Relaxed structures: Pm-3m ThTe(111) on P42/mnm TiO2(101)

2 cells of ThTe(111) on 2 of TiO2(101), with [10-1] along [10-1]; the film is strained by +0.2% and −2.8% in the plane and +1.4% along its normal. The learned potential PET-MAD placed the film on the substrate, for up to three pairs of terminations. DFT then relaxed up to 6 Å on each side of the interface, with the rest of the substrate held and the rest of the film rigid, and the same atoms of each slab alone.

The interface (64 O, 12 Te, 12 Th and 32 Ti atoms), relaxed in r2SCAN+rVV10:
120
Lattice="0 5.4581 0 -9.175 0 0 0 0 48" pbc="T T F"
O -8.214 1.795 7.444
O -3.626 1.795 7.444
O -7.845 4.523 7.445
O -3.257 4.523 7.445
Ti -8.947 0.342 8.249
Ti -4.359 0.342 8.249
Ti -7.109 3.07 8.249
Ti -2.522 3.07 8.249
O -5.978 1.435 8.889
O -1.391 1.435 8.889
O -5.492 4.165 8.89
O -0.904 4.165 8.89
O -8.252 0.213 9.922
O -3.664 0.213 9.922
O -7.805 2.943 9.922
O -3.218 2.943 9.922
Ti -6.774 1.361 10.602
Ti -2.187 1.361 10.602
Ti -4.694 4.089 10.6
Ti -0.107 4.089 10.6
O -5.501 2.569 11.391
O -0.913 2.569 11.391
O -5.969 5.298 11.391
O -1.381 5.298 11.391
O -7.771 1.347 12.359
O -3.183 1.347 12.359
O -8.284 4.076 12.361
O -3.697 4.076 12.361
Ti -4.588 2.554 13.127
Ti 0 2.554 13.127
Ti -6.881 5.283 13.127
Ti -2.294 5.283 13.127
O -5.485 0.998 13.884
O -0.898 0.998 13.884
O -5.983 3.727 13.884
O -1.396 3.727 13.884
O -8.277 2.507 14.857
O -3.689 2.507 14.857
O -7.779 5.237 14.857
O -3.192 5.237 14.857
Ti -4.588 0.952 15.613
Ti 0 0.952 15.613
Ti -6.881 3.681 15.613
Ti -2.294 3.681 15.613
O -5.983 2.125 16.369
O -1.396 2.125 16.369
O -5.485 4.854 16.369
O -0.898 4.854 16.369
O -8.277 0.905 17.343
O -3.689 0.905 17.343
O -7.779 3.634 17.343
O -3.192 3.634 17.343
Ti -6.881 2.078 18.099
Ti -2.294 2.078 18.099
Ti -4.588 4.807 18.099
Ti 0 4.807 18.099
O -5.983 0.522 18.855
O -1.396 0.522 18.855
O -5.485 3.251 18.855
O -0.898 3.251 18.855
O -7.779 2.032 19.828
O -3.192 2.032 19.828
O -8.277 4.761 19.828
O -3.689 4.761 19.828
Ti -6.881 0.476 20.584
Ti -2.294 0.476 20.584
Ti -4.588 3.205 20.584
Ti 0 3.205 20.584
O -0.889 1.647 21.359
O -5.502 1.66 21.385
O -5.98 4.374 21.353
O -1.368 4.39 21.384
O -7.79 0.38 22.336
O -3.194 0.451 22.335
O -8.245 3.115 22.337
O -3.66 3.182 22.328
Ti -4.59 1.718 23.038
Ti -2.27 4.438 23.039
Ti -9.103 1.478 23.066
Ti -6.903 4.181 23.066
O -5.515 0.062 23.768
O -1.343 2.782 23.793
O -0.926 0.056 23.918
O -5.9 2.801 23.931
O -8.212 1.612 24.835
O -7.773 4.34 24.833
O -3.621 1.467 24.851
O -3.22 4.2 24.851
Ti -2.211 2.625 25.319
Ti -4.646 5.351 25.291
Ti -9.095 5.36 25.636
Ti -6.892 2.632 25.735
O -5.718 1.184 26.426
O -1.093 3.953 26.414
O -1.295 1.352 26.468
O -5.516 4.074 26.472
Th -0.276 2.609 27.92
Th -6.335 5.338 28.049
Te -4.295 2.567 29.606
Te -9.037 5.321 29.794
Th -7.382 2.578 30.848
Th -2.836 5.298 30.871
Te -5.88 5.304 31.929
Te -1.287 2.575 32.027
Th -4.354 2.572 32.972
Th -8.941 5.305 33.035
Te -7.406 2.573 34.186
Te -2.819 5.302 34.186
Th -1.29 2.573 35.314
Th -5.877 5.302 35.314
Te -4.353 2.575 36.435
Te -8.94 5.304 36.435
Th -7.414 2.571 37.562
Th -2.826 5.3 37.562
Te -1.304 2.572 38.569
Te -5.891 5.302 38.569
Th -4.362 2.57 39.736
Th -8.95 5.3 39.736
Te -7.434 2.571 40.874
Te -2.846 5.3 40.874

The strained slab of Pm-3m ThTe(111) alone (12 Te and 12 Th atoms), relaxed in r2SCAN+rVV10:
24
Lattice="0 5.4581 0 -9.175 0 0 0 0 25.6" pbc="T T F"
Th -0.901 2.579 6.739
Th -5.489 5.298 6.739
Te -3.984 2.572 7.503
Te -8.572 5.306 7.503
Th -7.033 2.574 8.724
Th -2.446 5.304 8.724
Te -0.925 2.575 9.899
Te -5.513 5.303 9.899
Th -3.99 2.574 10.957
Th -8.577 5.304 10.957
Te -7.047 2.574 12.116
Te -2.46 5.303 12.116
Th -0.93 2.574 13.243
Th -5.518 5.303 13.243
Te -3.994 2.576 14.364
Te -8.581 5.305 14.364
Th -7.055 2.572 15.492
Th -2.467 5.301 15.492
Te -0.945 2.574 16.499
Te -5.532 5.303 16.499
Th -4.003 2.572 17.666
Th -8.591 5.301 17.666
Te -7.075 2.572 18.804
Te -2.487 5.301 18.804

The interface (64 O, 12 Te, 12 Th and 32 Ti atoms), relaxed in r2SCAN+rVV10:
120
Lattice="0 5.4581 0 -9.175 0 0 0 0 46.08" pbc="T T F"
O -8.214 1.795 6.807
O -3.626 1.795 6.807
O -7.845 4.523 6.807
O -3.257 4.523 6.807
Ti -8.947 0.342 7.612
Ti -4.359 0.342 7.612
Ti -7.109 3.07 7.612
Ti -2.522 3.07 7.612
O -5.978 1.435 8.251
O -1.391 1.435 8.251
O -5.492 4.165 8.253
O -0.904 4.165 8.253
O -8.252 0.213 9.284
O -3.664 0.213 9.284
O -7.805 2.943 9.284
O -3.218 2.943 9.284
Ti -6.774 1.361 9.964
Ti -2.187 1.361 9.964
Ti -4.694 4.089 9.962
Ti -0.107 4.089 9.962
O -5.501 2.569 10.753
O -0.913 2.569 10.753
O -5.969 5.298 10.753
O -1.381 5.298 10.753
O -7.771 1.347 11.722
O -3.183 1.347 11.722
O -8.284 4.076 11.723
O -3.697 4.076 11.723
Ti -4.588 2.554 12.49
Ti 0 2.554 12.49
Ti -6.881 5.283 12.49
Ti -2.294 5.283 12.49
O -5.485 0.998 13.246
O -0.898 0.998 13.246
O -5.983 3.727 13.246
O -1.396 3.727 13.246
O -8.277 2.507 14.219
O -3.689 2.507 14.219
O -7.779 5.237 14.219
O -3.192 5.237 14.219
Ti -4.588 0.952 14.976
Ti 0 0.952 14.976
Ti -6.881 3.681 14.976
Ti -2.294 3.681 14.976
O -5.983 2.125 15.732
O -1.396 2.125 15.732
O -5.485 4.854 15.732
O -0.898 4.854 15.732
O -8.277 0.905 16.705
O -3.689 0.905 16.705
O -7.779 3.634 16.705
O -3.192 3.634 16.705
Ti -6.881 2.078 17.461
Ti -2.294 2.078 17.461
Ti -4.588 4.807 17.461
Ti 0 4.807 17.461
O -5.983 0.522 18.217
O -1.396 0.522 18.217
O -5.485 3.251 18.217
O -0.898 3.251 18.217
O -7.779 2.032 19.19
O -3.192 2.032 19.19
O -8.277 4.761 19.19
O -3.689 4.761 19.19
Ti -6.881 0.476 19.947
Ti -2.294 0.476 19.947
Ti -4.588 3.205 19.947
Ti 0 3.205 19.947
O -5.481 1.639 20.75
O -5.962 4.381 20.748
O -0.924 1.651 20.75
O -1.392 4.371 20.756
O -7.81 0.428 21.691
O -3.226 0.393 21.735
O -8.25 3.142 21.715
O -3.632 3.133 21.698
Ti -9.158 1.616 22.384
Ti -4.536 1.616 22.421
Ti -6.902 4.35 22.381
Ti -2.346 4.32 22.42
O -0.938 0.032 23.195
O -5.856 2.88 23.164
O -5.595 0.127 23.287
O -1.343 2.781 23.296
O -8.241 1.446 24.231
O -7.813 4.183 24.236
O -3.634 1.515 24.292
O -3.249 4.259 24.361
Ti -6.821 2.537 24.706
Ti -0.029 5.307 24.738
Ti -2.255 2.627 24.871
Ti -4.751 5.378 24.889
O -1.287 1.103 25.779
O -5.825 1.391 25.855
O -5.607 4.026 25.89
O -0.982 4.009 25.862
Th -1.639 5.279 27.509
Th -6.155 2.827 27.652
Te -7.797 0.086 27.782
Te -3.161 2.561 27.779
Te -0.135 2.768 29.942
Te -4.722 5.377 29.885
Th -7.833 0.008 30.965
Th -3.233 2.678 30.969
Te -6.268 2.709 32.164
Te -1.684 5.436 32.168
Th -0.155 2.708 33.188
Th -4.743 5.437 33.188
Te -3.214 2.708 34.315
Te -7.801 5.437 34.315
Th -6.276 2.705 35.45
Th -1.688 5.434 35.45
Te -0.165 2.708 36.514
Te -4.753 5.438 36.514
Th -3.238 2.709 37.635
Th -7.825 5.439 37.635
Te -6.273 2.703 39
Te -1.685 5.432 39
Th -0.193 2.701 39.633
Th -4.781 5.431 39.633

The strained slab of Pm-3m ThTe(111) alone (12 Te and 12 Th atoms), relaxed in r2SCAN+rVV10:
24
Lattice="0 5.4581 0 -9.175 0 0 0 0 25.6" pbc="T T F"
Te -3.162 2.699 6.808
Te -7.75 5.428 6.807
Th -6.243 2.699 7.906
Th -1.656 5.428 7.906
Te -0.107 2.699 9.091
Te -4.695 5.428 9.091
Th -3.163 2.698 10.097
Th -7.75 5.427 10.097
Te -6.221 2.698 11.229
Te -1.634 5.427 11.229
Th -0.106 2.698 12.356
Th -4.694 5.427 12.356
Te -3.165 2.698 13.484
Te -7.752 5.427 13.484
Th -6.227 2.695 14.618
Th -1.639 5.424 14.618
Te -0.116 2.699 15.683
Te -4.704 5.428 15.683
Th -3.188 2.7 16.803
Th -7.776 5.429 16.803
Te -6.224 2.693 18.168
Te -1.636 5.422 18.168
Th -0.144 2.692 18.802
Th -4.732 5.421 18.802
